Relaxed structures: Ge/Si0.28125Ge0.71875 on Si0.5Ge0.5(001)

Each layer is strained to the substrate's lattice, and an alloy is one quasirandom cell.

A superlattice of the two layers (Ge81Si15), relaxed in r2SCAN:
96
Lattice="7.8362 0 0 0 7.8362 0 0 0 34.0358" pbc="T T T"
Ge 3.914 0.007 0.725
Ge 0.004 3.935 0.685
Ge 3.914 3.91 0.698
Ge 0.004 7.818 0.693
Ge 5.884 0.004 2.138
Ge 1.956 3.92 2.134
Ge 5.88 3.914 2.126
Ge 1.952 7.834 2.146
Ge 1.955 1.961 3.573
Ge 5.881 1.961 3.573
Ge 1.958 5.875 3.576
Ge 5.878 5.874 3.567
Ge 0 1.961 5.012
Ge 3.918 1.96 5.005
Ge 3.919 5.876 5.007
Ge 7.835 5.875 5.009
Ge 3.919 0.001 6.442
Ge 7.835 0 6.444
Ge 3.919 3.917 6.443
Ge 7.835 3.918 6.446
Ge 1.96 0 7.879
Ge 5.877 0 7.88
Ge 1.959 3.918 7.879
Ge 5.877 3.918 7.88
Ge 1.959 1.96 9.315
Ge 5.877 1.96 9.315
Ge 1.959 5.877 9.315
Ge 5.877 5.876 9.315
Ge 3.918 5.875 10.75
Ge -0.001 1.959 10.751
Ge 3.919 1.961 10.751
Ge 0 5.877 10.75
Ge 0 -0.001 12.186
Ge 0 3.919 12.187
Ge 3.918 3.919 12.19
Ge 3.918 7.835 12.18
Ge 1.963 0.002 13.616
Ge 5.873 0 13.618
Ge 1.957 3.917 13.626
Ge 5.879 3.918 13.628
Ge 1.961 1.953 15.058
Ge 5.874 1.953 15.059
Ge 1.96 5.884 15.053
Ge 5.876 5.883 15.062
Ge -0.001 1.927 16.487
Ge 3.918 1.974 16.499
Ge 0.005 5.913 16.494
Ge 3.912 5.861 16.497
Si 0.004 0.005 17.917
Ge 0.004 3.915 17.877
Si 3.915 3.92 17.883
Ge 3.914 7.834 17.931
Si 1.928 0.021 19.287
Ge 1.983 3.894 19.289
Ge 5.853 3.922 19.274
Si 5.908 7.833 19.266
Si 1.957 1.931 20.661
Ge 5.878 1.925 20.668
Ge 1.931 5.905 20.68
Ge 5.906 5.911 20.689
Ge 0.031 1.949 22.075
Ge 3.887 1.941 22.074
Si 0.005 5.887 22.089
Ge 3.914 5.892 22.088
Ge 0.004 3.947 23.473
Ge 3.914 3.919 23.498
Ge 0.032 7.806 23.511
Ge 3.887 7.833 23.534
Ge 1.95 3.933 24.927
Ge 5.886 3.929 24.922
Si 1.958 7.822 24.927
Ge 5.878 7.826 24.923
Ge 1.955 1.928 26.307
Ge 5.882 1.955 26.333
Ge 1.959 5.91 26.361
Ge 5.877 5.882 26.387
Ge 0.006 1.92 27.754
Ge 3.912 1.974 27.752
Si 0.01 5.915 27.757
Si 3.908 5.866 27.758
Ge 0.011 3.943 29.104
Si 3.907 3.947 29.111
Si 0.005 7.812 29.158
Ge 3.914 7.809 29.164
Si 1.931 0.011 30.53
Ge 1.982 3.905 30.529
Ge 5.854 3.933 30.495
Si 5.906 7.823 30.507
Si 1.958 1.933 31.89
Ge 5.878 1.934 31.885
Ge 1.929 5.904 31.934
Ge 5.907 5.904 31.93
Ge 3.891 1.944 33.297
Ge 0.026 1.956 33.297
Si 0 5.879 33.337
Ge 3.918 5.891 33.333
